Relaxed structures from a DFT study of Zn at the coincidence interface of Cu(111) with Ta-terminated trigonal Ta2N(0001)

They can include metastable forms and reference structures, such as a clean host or a free molecule. Learned potentials proposed many of the starting structures, and made any amorphous part.

A periodic cell (Cu90N18Ta36Zn), relaxed in r2SCAN with the first 31 atoms held:
145
Lattice="8.849 2.1896 0 -6.3207 6.5687 0 0 0 24.4581" pbc="T T T"
N 0.414 4.614 19.546
N 3.371 5.349 19.546
N 1.256 7.543 19.546
N -0.437 1.718 19.59
N 2.528 2.434 19.555
N 5.494 3.158 19.59
N -2.545 3.871 19.59
N -4.647 6.081 19.555
N -1.689 6.802 19.555
Ta 1.271 1.219 20.847
Ta 4.208 1.929 20.847
Ta -2.966 5.6 20.847
Ta 7.206 2.64 20.903
Ta -0.844 3.46 20.903
Ta 2.095 4.14 20.853
Ta 4.999 4.837 20.903
Ta 0.005 6.324 20.853
Ta 2.941 7.042 20.853
Cu 0.53 4.938 23.033
Cu 3.032 5.288 23.033
Cu -3.376 7.295 23.031
Cu 1.479 7.28 23.033
Cu 0.284 0.52 23.115
Cu 1.645 2.766 23.072
Cu 4.096 3.133 23.115
Cu -1.868 5.094 23.115
Cu -4.493 5.151 23.072
Cu -0.961 7.4 23.072
Cu -0.794 2.678 23.284
Cu 6.504 2.988 23.284
Cu 5.651 5.271 23.284
Cu 2.956 2.183 0.719
Cu 1.734 4.364 0.682
Cu 0.377 6.528 0.681
Cu -4.642 6.582 0.719
Cu -2.124 6.56 0.718
Cu 2.928 6.622 0.682
Cu 0.461 2.14 0.81
Cu 5.407 2.174 0.808
Cu 7.938 2.178 0.76
Cu -0.807 4.33 0.76
Cu -3.358 4.442 0.808
Cu 4.229 4.438 0.759
Cu 6.736 4.378 0.883
Cu -0.838 1.45 2.85
Cu 4.196 1.445 2.826
Cu 1.695 1.456 2.828
Cu 2.944 3.647 2.797
Cu 5.457 3.641 2.848
Cu -2.114 3.663 2.849
Cu 0.43 3.654 2.816
Cu -0.851 5.836 2.798
Cu 1.679 5.837 2.769
Cu 4.194 5.848 2.815
Cu -3.384 5.854 2.828
Cu 0.412 8.009 2.815
Cu 2.942 8.029 2.797
Cu 0.412 0.72 4.881
Cu -0.852 2.92 4.885
Cu 1.671 2.923 4.879
Cu 4.2 2.919 4.88
Cu 6.738 2.913 4.883
Cu -4.647 5.097 4.877
Cu -2.11 5.108 4.881
Cu 0.416 5.113 4.885
Cu 2.932 5.104 4.883
Cu 5.465 5.102 4.883
Cu -3.38 7.295 4.883
Cu -0.844 7.296 4.878
Cu 1.681 7.287 4.882
Cu 0.393 2.188 6.931
Cu 2.946 2.202 6.914
Cu 5.48 2.198 6.931
Cu -3.376 4.356 6.93
Cu 6.731 4.374 6.947
Cu -2.105 6.549 6.914
Cu -4.663 6.56 6.913
Cu 7.975 2.184 6.956
Cu -0.842 4.356 6.958
Cu 1.677 4.371 6.978
Cu 4.213 4.392 6.957
Cu 0.407 6.564 6.978
Cu 2.941 6.567 6.976
Cu 4.242 1.429 8.901
Cu 1.676 1.5 8.902
Cu -3.424 5.812 8.902
Cu -0.869 1.484 9.027
Cu -2.137 3.616 9.027
Cu 5.5 3.642 9.027
Cu 3.042 3.665 9.025
Cu -0.888 5.733 9.027
Cu 2.867 8.102 9.024
Cu 0.448 3.599 9.089
Zn 1.673 5.833 9.112
Cu 4.221 5.889 9.087
Cu 0.352 8.013 9.088
Cu 2.941 0.728 10.77
Cu 0.512 1.133 11.103
Cu 4.499 2.631 11.102
Cu 2.072 3.001 11.136
Cu -2.517 4.993 11.102
Cu -4.915 5.415 11.133
Cu -0.981 6.913 11.135
Cu 6.901 2.93 11.173
Cu -0.948 3.061 11.174
Cu 0.486 4.96 11.219
Cu 5.387 4.956 11.171
Cu 3.027 5.253 11.217
Cu 1.508 7.308 11.218
Ta 2.934 0.734 13.258
Ta 3.751 3.675 13.347
Ta -1.245 5.124 13.349
Ta 2.509 8.726 13.35
Ta 5.914 1.483 13.355
Ta 0.798 2.938 13.354
Ta 6.728 4.382 13.391
Ta 1.673 5.841 13.405
Ta 4.625 6.536 13.352
N 2.514 2.42 14.631
N -4.632 6.09 14.631
N -1.71 6.827 14.63
N -0.427 1.692 14.651
N 5.45 3.169 14.652
N -2.531 3.909 14.652
N 0.408 4.622 14.684
N 3.363 5.357 14.683
N 1.25 7.548 14.683
Ta 1.255 1.219 15.918
Ta 4.2 1.95 15.917
Ta 7.151 2.684 15.938
Ta -0.855 3.41 15.938
Ta 2.097 4.134 15.939
Ta 5.048 4.872 15.938
Ta -2.96 5.606 15.917
Ta -0.017 6.333 15.939
Ta 2.943 7.065 15.939
Ta 5.891 1.46 18.288
Ta 8.844 2.191 18.289
Ta 0.834 2.909 18.287
Ta 3.791 3.64 18.289
Ta 6.736 4.373 18.311
Ta -1.276 5.1 18.289
Ta 1.679 5.834 18.28
Ta 4.634 6.562 18.288
Ta -3.377 7.293 18.279

A periodic cell (Cu90N18Ta36Zn), relaxed in r2SCAN with the first 31 atoms held:
145
Lattice="8.849 2.1896 0 -6.3207 6.5687 0 0 0 24.4581" pbc="T T T"
N 0.414 4.614 19.546
N 3.371 5.349 19.546
N 1.256 7.543 19.546
N -0.437 1.718 19.59
N 2.528 2.434 19.555
N 5.494 3.158 19.59
N -2.545 3.871 19.59
N -4.647 6.081 19.555
N -1.689 6.802 19.555
Ta 1.271 1.219 20.847
Ta 4.208 1.929 20.847
Ta -2.966 5.6 20.847
Ta 7.206 2.64 20.903
Ta -0.844 3.46 20.903
Ta 2.095 4.14 20.853
Ta 4.999 4.837 20.903
Ta 0.005 6.324 20.853
Ta 2.941 7.042 20.853
Cu 0.53 4.938 23.033
Cu 3.032 5.288 23.033
Cu -3.376 7.295 23.031
Cu 1.479 7.28 23.033
Cu 0.284 0.52 23.115
Cu 1.645 2.766 23.072
Cu 4.096 3.133 23.115
Cu -1.868 5.094 23.115
Cu -4.493 5.151 23.072
Cu -0.961 7.4 23.072
Cu -0.794 2.678 23.284
Cu 6.504 2.988 23.284
Cu 5.651 5.271 23.284
Cu 2.959 2.18 0.719
Cu 1.737 4.362 0.682
Cu 0.38 6.526 0.682
Cu -4.639 6.58 0.719
Cu -2.122 6.558 0.719
Cu 2.93 6.619 0.682
Cu 0.464 2.138 0.808
Cu 5.41 2.172 0.809
Cu 7.94 2.175 0.76
Cu -0.805 4.328 0.759
Cu -3.355 4.441 0.808
Cu 4.231 4.436 0.76
Cu 6.738 4.377 0.882
Cu -0.834 1.446 2.848
Cu 4.201 1.441 2.828
Cu 1.699 1.452 2.828
Cu 2.95 3.643 2.797
Cu 5.462 3.636 2.849
Cu -2.11 3.66 2.848
Cu 0.434 3.65 2.814
Cu -0.847 5.832 2.799
Cu 1.683 5.832 2.771
Cu 4.198 5.845 2.814
Cu -3.381 5.851 2.828
Cu 0.416 8.004 2.816
Cu 2.946 8.024 2.796
Cu 0.417 0.712 4.877
Cu -0.847 2.916 4.881
Cu 1.678 2.919 4.879
Cu 4.208 2.914 4.883
Cu 6.744 2.906 4.883
Cu -4.644 5.09 4.878
Cu -2.107 5.104 4.879
Cu 0.423 5.107 4.885
Cu 2.941 5.099 4.883
Cu 5.471 5.097 4.882
Cu -3.376 7.291 4.884
Cu -0.838 7.289 4.882
Cu 1.687 7.28 4.885
Cu 0.401 2.177 6.921
Cu 2.955 2.197 6.915
Cu 5.49 2.19 6.933
Cu -3.372 4.349 6.929
Cu -0.841 4.354 6.948
Cu 6.737 4.366 6.944
Cu -4.658 6.549 6.91
Cu -2.101 6.543 6.917
Cu 7.982 2.173 6.957
Cu 1.691 4.373 6.976
Cu 4.221 4.386 6.96
Cu 0.418 6.554 6.988
Cu 2.943 6.556 6.984
Cu 4.252 1.426 8.905
Cu 1.69 1.475 8.897
Cu -3.416 5.801 8.903
Cu -0.864 1.464 9.025
Cu -2.144 3.607 9.028
Cu 5.509 3.63 9.029
Cu 3.053 3.668 9.033
Cu -0.876 5.735 9.028
Cu 2.87 8.079 9.022
Zn 0.47 3.603 9.099
Cu 1.684 5.839 9.097
Cu 4.212 5.883 9.083
Cu 0.365 7.994 9.089
Cu -3.367 7.29 10.77
Cu 0.523 1.135 11.109
Cu 4.511 2.624 11.108
Cu -2.516 4.99 11.107
Cu -4.912 5.415 11.131
Cu -0.97 6.909 11.138
Cu 6.91 2.926 11.176
Cu 2.094 2.995 11.157
Cu -0.951 3.062 11.188
Cu 0.496 4.967 11.215
Cu 5.386 4.953 11.169
Cu 3.023 5.255 11.203
Cu 1.517 7.299 11.202
Ta 2.932 0.737 13.258
Ta 3.753 3.678 13.347
Ta -1.243 5.124 13.349
Ta 2.507 8.725 13.348
Ta 5.913 1.483 13.358
Ta 0.797 2.939 13.362
Ta 6.725 4.382 13.393
Ta 1.676 5.843 13.398
Ta 4.625 6.538 13.352
N 2.515 2.421 14.632
N -4.632 6.091 14.63
N -1.711 6.827 14.63
N -0.429 1.691 14.652
N 5.449 3.169 14.654
N -2.531 3.91 14.653
N 0.41 4.626 14.683
N 3.363 5.359 14.683
N 1.25 7.547 14.682
Ta 1.255 1.22 15.918
Ta 4.199 1.951 15.918
Ta 7.151 2.685 15.938
Ta -0.856 3.41 15.938
Ta 2.097 4.135 15.938
Ta 5.048 4.873 15.939
Ta -2.959 5.607 15.917
Ta -0.016 6.333 15.938
Ta 2.943 7.066 15.938
Ta 5.891 1.46 18.288
Ta 8.844 2.191 18.289
Ta 0.834 2.91 18.286
Ta 3.791 3.64 18.29
Ta 6.736 4.373 18.311
Ta -1.276 5.1 18.289
Ta 1.678 5.834 18.28
Ta 4.634 6.562 18.287
Ta -3.377 7.292 18.279

A periodic cell (Cu90N18Ta36Zn), relaxed in r2SCAN with the first 31 atoms held:
145
Lattice="8.849 2.1896 0 -6.3207 6.5687 0 0 0 24.4581" pbc="T T T"
N 0.414 4.614 19.546
N 3.371 5.349 19.546
N 1.256 7.543 19.546
N -0.437 1.718 19.59
N 2.528 2.434 19.555
N 5.494 3.158 19.59
N -2.545 3.871 19.59
N -4.647 6.081 19.555
N -1.689 6.802 19.555
Ta 1.271 1.219 20.847
Ta 4.208 1.929 20.847
Ta -2.966 5.6 20.847
Ta 7.206 2.64 20.903
Ta -0.844 3.46 20.903
Ta 2.095 4.14 20.853
Ta 4.999 4.837 20.903
Ta 0.005 6.324 20.853
Ta 2.941 7.042 20.853
Cu 0.53 4.938 23.033
Cu 3.032 5.288 23.033
Cu -3.376 7.295 23.031
Cu 1.479 7.28 23.033
Cu 0.284 0.52 23.115
Cu 1.645 2.766 23.072
Cu 4.096 3.133 23.115
Cu -1.868 5.094 23.115
Cu -4.493 5.151 23.072
Cu -0.961 7.4 23.072
Cu -0.794 2.678 23.284
Cu 6.504 2.988 23.284
Cu 5.651 5.271 23.284
Cu 2.955 2.18 0.719
Cu 1.732 4.362 0.682
Cu 0.375 6.524 0.681
Cu -4.643 6.579 0.719
Cu -2.126 6.558 0.718
Cu 2.927 6.618 0.683
Cu 0.46 2.137 0.809
Cu 5.406 2.171 0.808
Cu 7.936 2.175 0.759
Cu -0.809 4.326 0.759
Cu -3.36 4.439 0.808
Cu 4.227 4.436 0.76
Cu 6.735 4.375 0.883
Cu -0.84 1.444 2.848
Cu 4.195 1.44 2.827
Cu 1.692 1.451 2.828
Cu 0.426 3.648 2.816
Cu 2.942 3.642 2.799
Cu 5.454 3.634 2.849
Cu -2.118 3.658 2.849
Cu -3.387 5.849 2.829
Cu -0.854 5.83 2.797
Cu 1.676 5.831 2.771
Cu 4.191 5.843 2.816
Cu 0.409 8.003 2.814
Cu 2.94 8.024 2.796
Cu 0.407 0.712 4.879
Cu -0.858 2.912 4.882
Cu 1.666 2.918 4.882
Cu 4.196 2.911 4.882
Cu 6.734 2.902 4.881
Cu -4.652 5.09 4.879
Cu -2.115 5.1 4.881
Cu 0.412 5.105 4.885
Cu 2.929 5.097 4.886
Cu 5.461 5.092 4.884
Cu -3.386 7.29 4.881
Cu -0.847 7.286 4.878
Cu 1.68 7.28 4.881
Cu 0.387 2.179 6.927
Cu 2.938 2.195 6.915
Cu 5.475 2.187 6.931
Cu -3.385 4.344 6.929
Cu 6.725 4.36 6.944
Cu -2.116 6.543 6.91
Cu -4.67 6.551 6.911
Cu 7.971 2.172 6.956
Cu -0.848 4.341 6.954
Cu 1.674 4.369 6.986
Cu 4.207 4.382 6.961
Cu 0.414 6.554 6.975
Cu 2.933 6.555 6.986
Cu 4.227 1.428 8.906
Cu 1.667 1.48 8.897
Cu -3.443 5.793 8.905
Cu -0.874 1.472 9.024
Cu -2.153 3.593 9.028
Cu 5.488 3.626 9.029
Cu 3.026 3.665 9.027
Zn -0.871 5.722 9.042
Cu 2.852 8.076 9.023
Cu 0.463 3.585 9.088
Cu 1.682 5.824 9.098
Cu 4.201 5.874 9.087
Cu 0.353 8.001 9.087
Cu -3.401 7.279 10.77
Cu 0.5 1.124 11.099
Cu 4.487 2.617 11.109
Cu 2.065 2.987 11.133
Cu -2.539 4.977 11.122
Cu -4.937 5.398 11.133
Cu 6.888 2.921 11.173
Cu -0.952 3.054 11.171
Cu 5.372 4.943 11.172
Cu 0.493 4.952 11.214
Cu 3.009 5.24 11.203
Cu -1.001 6.904 11.163
Cu 1.494 7.294 11.203
Ta 2.938 0.736 13.256
Ta 3.751 3.678 13.347
Ta 2.507 8.726 13.347
Ta 5.916 1.487 13.365
Ta 0.798 2.938 13.353
Ta 6.728 4.386 13.388
Ta -1.243 5.124 13.355
Ta 1.673 5.843 13.398
Ta 4.623 6.537 13.356
N 2.513 2.421 14.629
N -4.632 6.092 14.629
N -1.71 6.827 14.632
N -0.428 1.692 14.651
N 5.45 3.173 14.653
N -2.531 3.909 14.654
N 0.412 4.623 14.683
N 3.361 5.358 14.682
N 1.252 7.547 14.684
Ta 1.256 1.22 15.917
Ta 4.199 1.951 15.917
Ta 7.151 2.685 15.938
Ta -0.855 3.41 15.938
Ta 2.097 4.135 15.938
Ta 5.049 4.872 15.938
Ta -2.96 5.607 15.918
Ta -0.016 6.334 15.939
Ta 2.944 7.066 15.939
Ta 5.891 1.46 18.288
Ta 8.844 2.191 18.289
Ta 0.834 2.909 18.286
Ta 3.791 3.64 18.289
Ta 6.736 4.373 18.311
Ta -1.276 5.1 18.288
Ta 1.679 5.834 18.281
Ta 4.634 6.563 18.288
Ta -3.377 7.293 18.279

A periodic cell (Cu90N18Ta36Zn), relaxed in r2SCAN with the first 31 atoms held:
145
Lattice="8.849 2.1896 0 -6.3207 6.5687 0 0 0 24.4581" pbc="T T T"
N 0.414 4.614 19.546
N 3.371 5.349 19.546
N 1.256 7.543 19.546
N -0.437 1.718 19.59
N 2.528 2.434 19.555
N 5.494 3.158 19.59
N -2.545 3.871 19.59
N -4.647 6.081 19.555
N -1.689 6.802 19.555
Ta 1.271 1.219 20.847
Ta 4.208 1.929 20.847
Ta -2.966 5.6 20.847
Ta 7.206 2.64 20.903
Ta -0.844 3.46 20.903
Ta 2.095 4.14 20.853
Ta 4.999 4.837 20.903
Ta 0.005 6.324 20.853
Ta 2.941 7.042 20.853
Cu 0.53 4.938 23.033
Cu 3.032 5.288 23.033
Cu -3.376 7.295 23.031
Cu 1.479 7.28 23.033
Cu 0.284 0.52 23.115
Cu 1.645 2.766 23.072
Cu 4.096 3.133 23.115
Cu -1.868 5.094 23.115
Cu -4.493 5.151 23.072
Cu -0.961 7.4 23.072
Cu -0.794 2.678 23.284
Cu 6.504 2.988 23.284
Cu 5.651 5.271 23.284
Cu 2.957 2.182 0.719
Cu 1.735 4.364 0.681
Cu 0.377 6.527 0.681
Cu -4.641 6.581 0.72
Cu -2.124 6.559 0.719
Cu 2.929 6.621 0.683
Cu 0.462 2.139 0.809
Cu 5.407 2.173 0.808
Cu 7.938 2.177 0.76
Cu -0.807 4.328 0.759
Cu -3.357 4.441 0.808
Cu 4.229 4.438 0.759
Cu 6.737 4.378 0.882
Cu -0.837 1.448 2.849
Cu 4.196 1.443 2.827
Cu 1.696 1.455 2.83
Cu 2.945 3.647 2.797
Cu 5.457 3.638 2.846
Cu -2.113 3.661 2.848
Cu 0.432 3.653 2.815
Cu -0.851 5.833 2.797
Cu 1.678 5.836 2.771
Cu 4.194 5.848 2.815
Cu -3.384 5.851 2.83
Cu 0.412 8.007 2.814
Cu 2.942 8.028 2.8
Cu 0.413 0.719 4.883
Cu -0.848 2.92 4.879
Cu 1.674 2.924 4.881
Cu 4.2 2.917 4.879
Cu 6.739 2.91 4.879
Cu -4.65 5.096 4.881
Cu -2.11 5.103 4.881
Cu 0.417 5.111 4.888
Cu 2.931 5.105 4.882
Cu 5.465 5.099 4.879
Cu -3.38 7.292 4.885
Cu -0.843 7.289 4.876
Cu 1.68 7.286 4.886
Cu 0.397 2.19 6.931
Cu 2.946 2.2 6.916
Cu 5.481 2.187 6.92
Cu -3.379 4.354 6.928
Cu 4.205 4.394 6.947
Cu 6.738 4.375 6.934
Cu -2.103 6.542 6.915
Cu -4.664 6.558 6.918
Cu 7.977 2.18 6.958
Cu -0.84 4.354 6.958
Cu 1.677 4.378 6.986
Cu 0.412 6.557 6.987
Cu 2.934 6.564 6.986
Cu 4.24 1.417 8.902
Cu 1.677 1.497 8.906
Cu -3.421 5.807 8.903
Cu -0.854 1.484 9.026
Cu -2.13 3.626 9.026
Zn 5.495 3.638 9.037
Cu 3.017 3.675 9.025
Cu -0.867 5.735 9.028
Cu 2.863 8.087 9.027
Cu 0.455 3.609 9.086
Cu 1.675 5.83 9.095
Cu 4.202 5.897 9.087
Cu 0.364 7.987 9.089
Cu -3.38 7.287 10.772
Cu 0.517 1.126 11.106
Cu 4.5 2.611 11.125
Cu 2.075 2.993 11.139
Cu -2.516 4.987 11.104
Cu -4.914 5.404 11.132
Cu -0.976 6.902 11.14
Cu 6.909 2.921 11.186
Cu -0.941 3.058 11.176
Cu 0.495 4.959 11.201
Cu 5.381 4.958 11.188
Cu 3.016 5.248 11.202
Cu 1.515 7.296 11.202
Ta 2.935 0.734 13.258
Ta 3.749 3.678 13.35
Ta -1.242 5.122 13.347
Ta 2.508 8.724 13.349
Ta 5.914 1.481 13.359
Ta 0.799 2.937 13.356
Ta 6.729 4.382 13.395
Ta 1.672 5.84 13.396
Ta 4.625 6.538 13.356
N 2.514 2.419 14.631
N -4.631 6.091 14.631
N -1.71 6.825 14.63
N -0.426 1.691 14.652
N 5.45 3.169 14.652
N -2.53 3.911 14.653
N 0.41 4.623 14.682
N 3.361 5.36 14.683
N 1.251 7.545 14.682
Ta 1.255 1.219 15.918
Ta 4.2 1.951 15.917
Ta 7.151 2.684 15.938
Ta -0.856 3.41 15.938
Ta 2.097 4.135 15.937
Ta 5.049 4.872 15.938
Ta -2.959 5.607 15.917
Ta -0.016 6.333 15.938
Ta 2.944 7.065 15.939
Ta 5.891 1.46 18.288
Ta 8.844 2.191 18.289
Ta 0.834 2.91 18.286
Ta 3.791 3.64 18.289
Ta 6.736 4.373 18.311
Ta -1.276 5.1 18.289
Ta 1.679 5.834 18.28
Ta 4.634 6.562 18.288
Ta -3.376 7.293 18.279

A periodic cell (Cu90N18Ta36Zn), relaxed in r2SCAN with the first 31 atoms held:
145
Lattice="8.849 2.1896 0 -6.3207 6.5687 0 0 0 24.4581" pbc="T T T"
N 0.414 4.614 19.546
N 3.371 5.349 19.546
N 1.256 7.543 19.546
N -0.437 1.718 19.59
N 2.528 2.434 19.555
N 5.494 3.158 19.59
N -2.545 3.871 19.59
N -4.647 6.081 19.555
N -1.689 6.802 19.555
Ta 1.271 1.219 20.847
Ta 4.208 1.929 20.847
Ta -2.966 5.6 20.847
Ta 7.206 2.64 20.903
Ta -0.844 3.46 20.903
Ta 2.095 4.14 20.853
Ta 4.999 4.837 20.903
Ta 0.005 6.324 20.853
Ta 2.941 7.042 20.853
Cu 0.53 4.938 23.033
Cu 3.032 5.288 23.033
Cu -3.376 7.295 23.031
Cu 1.479 7.28 23.033
Cu 0.284 0.52 23.115
Cu 1.645 2.766 23.072
Cu 4.096 3.133 23.115
Cu -1.868 5.094 23.115
Cu -4.493 5.151 23.072
Cu -0.961 7.4 23.072
Cu -0.794 2.678 23.284
Cu 6.504 2.988 23.284
Cu 5.651 5.271 23.284
Cu 2.959 2.18 0.718
Cu 1.737 4.362 0.681
Cu 0.38 6.525 0.681
Cu -4.638 6.579 0.719
Cu -2.121 6.558 0.719
Cu 2.931 6.619 0.682
Cu 0.465 2.137 0.807
Cu 5.41 2.171 0.807
Cu 7.941 2.175 0.759
Cu -0.804 4.327 0.759
Cu -3.354 4.44 0.808
Cu 4.232 4.437 0.759
Cu 6.739 4.376 0.881
Cu -0.832 1.446 2.845
Cu 4.202 1.44 2.827
Cu 1.702 1.452 2.828
Cu 0.436 3.65 2.814
Cu 2.951 3.644 2.795
Cu 5.463 3.637 2.845
Cu -2.108 3.659 2.847
Cu -3.378 5.849 2.83
Cu -0.846 5.83 2.798
Cu 1.684 5.832 2.769
Cu 4.198 5.845 2.815
Cu 0.417 8.004 2.812
Cu 2.947 8.025 2.796
Cu 0.421 0.715 4.877
Cu -0.843 2.915 4.879
Cu 1.682 2.92 4.877
Cu 4.209 2.914 4.877
Cu 6.746 2.906 4.874
Cu -4.643 5.092 4.879
Cu -2.104 5.1 4.883
Cu 0.424 5.105 4.886
Cu 2.938 5.1 4.883
Cu 5.471 5.097 4.878
Cu -3.372 7.29 4.884
Cu -0.836 7.287 4.877
Cu 1.688 7.28 4.88
Cu 0.41 2.185 6.921
Cu 2.958 2.198 6.912
Cu 5.491 2.188 6.92
Cu 7.987 2.173 6.944
Cu -3.372 4.348 6.929
Cu 6.74 4.367 6.933
Cu -2.095 6.539 6.916
Cu -4.655 6.554 6.914
Cu -0.832 4.347 6.958
Cu 1.687 4.369 6.988
Cu 4.217 4.388 6.952
Cu 0.42 6.548 6.98
Cu 2.943 6.557 6.984
Cu 4.254 1.425 8.897
Cu 1.692 1.494 8.899
Cu -3.413 5.802 8.901
Cu -0.845 1.478 8.992
Cu -2.127 3.609 9.02
Cu 5.502 3.635 9.002
Cu 3.043 3.67 9.027
Cu -0.863 5.725 9.027
Cu 2.873 8.078 9.019
Cu 0.466 3.599 9.088
Cu 1.682 5.821 9.09
Cu 4.217 5.882 9.084
Cu 0.369 7.985 9.058
Cu -3.359 7.284 10.768
Cu 0.543 1.126 11.096
Cu 4.493 2.627 11.104
Zn 6.92 2.907 11.128
Cu 2.076 2.996 11.135
Cu -2.503 4.984 11.098
Cu -4.903 5.404 11.127
Cu -0.964 6.909 11.134
Cu -0.935 3.053 11.177
Cu 0.497 4.957 11.2
Cu 5.389 4.955 11.168
Cu 3.027 5.241 11.2
Cu 1.529 7.277 11.189
Ta 2.932 0.735 13.256
Ta -1.244 5.125 13.345
Ta 2.508 8.726 13.346
Ta 5.906 1.481 13.363
Ta 0.799 2.939 13.356
Ta 3.747 3.678 13.35
Ta 6.721 4.394 13.408
Ta 1.672 5.84 13.395
Ta 4.623 6.539 13.353
N 2.513 2.419 14.632
N -4.635 6.093 14.63
N -1.713 6.827 14.631
N -0.428 1.69 14.652
N 5.448 3.168 14.657
N -2.534 3.918 14.655
N 0.407 4.626 14.682
N 3.36 5.362 14.682
N 1.249 7.548 14.681
Ta 1.254 1.221 15.919
Ta 4.197 1.952 15.921
Ta 7.15 2.685 15.942
Ta -0.857 3.411 15.938
Ta 2.095 4.137 15.937
Ta 5.046 4.873 15.939
Ta -2.96 5.607 15.917
Ta -0.017 6.335 15.938
Ta 2.942 7.067 15.94
Ta 5.891 1.46 18.288
Ta 8.844 2.191 18.29
Ta 0.834 2.91 18.287
Ta 3.791 3.641 18.289
Ta 6.736 4.374 18.311
Ta -1.276 5.1 18.289
Ta 1.678 5.834 18.28
Ta 4.634 6.563 18.288
Ta -3.377 7.293 18.28

A periodic cell (Cu90N18Ta36Zn), relaxed in r2SCAN with the first 31 atoms held:
145
Lattice="8.849 2.1896 0 -6.3207 6.5687 0 0 0 24.4581" pbc="T T T"
N 0.414 4.614 19.546
N 3.371 5.349 19.546
N 1.256 7.543 19.546
N -0.437 1.718 19.59
N 2.528 2.434 19.555
N 5.494 3.158 19.59
N -2.545 3.871 19.59
N -4.647 6.081 19.555
N -1.689 6.802 19.555
Ta 1.271 1.219 20.847
Ta 4.208 1.929 20.847
Ta -2.966 5.6 20.847
Ta 7.206 2.64 20.903
Ta -0.844 3.46 20.903
Ta 2.095 4.14 20.853
Ta 4.999 4.837 20.903
Ta 0.005 6.324 20.853
Ta 2.941 7.042 20.853
Cu 0.53 4.938 23.033
Cu 3.032 5.288 23.033
Cu -3.376 7.295 23.031
Cu 1.479 7.28 23.033
Cu 0.284 0.52 23.115
Cu 1.645 2.766 23.072
Cu 4.096 3.133 23.115
Cu -1.868 5.094 23.115
Cu -4.493 5.151 23.072
Cu -0.961 7.4 23.072
Cu -0.794 2.678 23.284
Cu 6.504 2.988 23.284
Cu 5.651 5.271 23.284
Cu 2.955 2.181 0.719
Cu 1.733 4.364 0.683
Cu 0.376 6.526 0.682
Cu -4.643 6.58 0.72
Cu -2.126 6.558 0.718
Cu 2.927 6.62 0.684
Cu 0.461 2.139 0.809
Cu 5.406 2.172 0.807
Cu 7.937 2.176 0.76
Cu -0.809 4.328 0.759
Cu -3.36 4.44 0.808
Cu 4.228 4.437 0.76
Cu 6.735 4.376 0.882
Cu -0.838 1.447 2.848
Cu 4.195 1.441 2.825
Cu 1.693 1.453 2.829
Cu 2.943 3.644 2.797
Cu 5.456 3.636 2.847
Cu -2.117 3.659 2.848
Cu 0.427 3.652 2.816
Cu -3.387 5.85 2.829
Cu -0.854 5.831 2.798
Cu 1.676 5.834 2.774
Cu 4.191 5.845 2.817
Cu 0.41 8.005 2.815
Cu 2.939 8.026 2.8
Cu 0.41 0.717 4.882
Cu -0.856 2.917 4.883
Cu 1.666 2.923 4.878
Cu 4.197 2.914 4.878
Cu 6.739 2.908 4.879
Cu -4.653 5.091 4.881
Cu -2.115 5.099 4.879
Cu 0.411 5.109 4.891
Cu 2.928 5.1 4.888
Cu 5.461 5.094 4.882
Cu -3.383 7.29 4.882
Cu -0.846 7.289 4.878
Cu 1.678 7.283 4.888
Cu 0.389 2.187 6.928
Cu 2.933 2.203 6.905
Cu 5.483 2.194 6.92
Cu -3.383 4.345 6.929
Cu 6.729 4.367 6.945
Cu -2.108 6.534 6.907
Cu -4.668 6.553 6.914
Cu 7.975 2.179 6.96
Cu -0.847 4.349 6.96
Cu 1.671 4.375 6.989
Cu 4.206 4.387 6.959
Cu 0.409 6.555 6.991
Cu 2.932 6.558 6.989
Zn 4.24 1.428 8.907
Cu 1.659 1.49 8.902
Cu -3.431 5.79 8.903
Cu -0.872 1.479 9.026
Cu -2.141 3.611 9.026
Cu 5.497 3.644 9.03
Cu 3.019 3.686 9.03
Cu -0.867 5.716 9.036
Cu 2.859 8.082 9.027
Cu 0.454 3.601 9.087
Cu 1.67 5.832 9.1
Cu 4.203 5.881 9.088
Cu 0.367 7.999 9.092
Cu -3.401 7.27 10.777
Cu 0.506 1.127 11.106
Cu 4.507 2.614 11.126
Cu 2.079 2.986 11.14
Cu -2.529 4.975 11.11
Cu -4.931 5.397 11.134
Cu 6.905 2.923 11.176
Cu -0.949 3.058 11.169
Cu 5.376 4.944 11.172
Cu 0.497 4.952 11.204
Cu 3.014 5.241 11.203
Cu -0.984 6.888 11.154
Cu 1.502 7.293 11.206
Ta 2.94 0.737 13.264
Ta -1.242 5.121 13.348
Ta 2.508 8.724 13.35
Ta 5.914 1.483 13.362
Ta 0.798 2.937 13.354
Ta 3.75 3.678 13.351
Ta 6.728 4.383 13.387
Ta 1.674 5.84 13.397
Ta 4.626 6.537 13.355
N 2.514 2.421 14.632
N -4.631 6.091 14.629
N -1.708 6.825 14.632
N -0.428 1.692 14.65
N 5.451 3.172 14.653
N -2.53 3.909 14.653
N 0.41 4.623 14.683
N 3.362 5.359 14.683
N 1.251 7.545 14.682
Ta 1.256 1.219 15.917
Ta 4.2 1.951 15.918
Ta 7.151 2.684 15.938
Ta -0.855 3.409 15.938
Ta 2.098 4.135 15.938
Ta 5.049 4.872 15.938
Ta -2.959 5.607 15.917
Ta -0.015 6.333 15.938
Ta 2.944 7.065 15.938
Ta 5.891 1.46 18.287
Ta 8.844 2.191 18.289
Ta 0.834 2.909 18.286
Ta 3.791 3.64 18.289
Ta 6.736 4.373 18.311
Ta -1.276 5.1 18.288
Ta 1.679 5.834 18.28
Ta 4.635 6.562 18.287
Ta -3.376 7.293 18.279
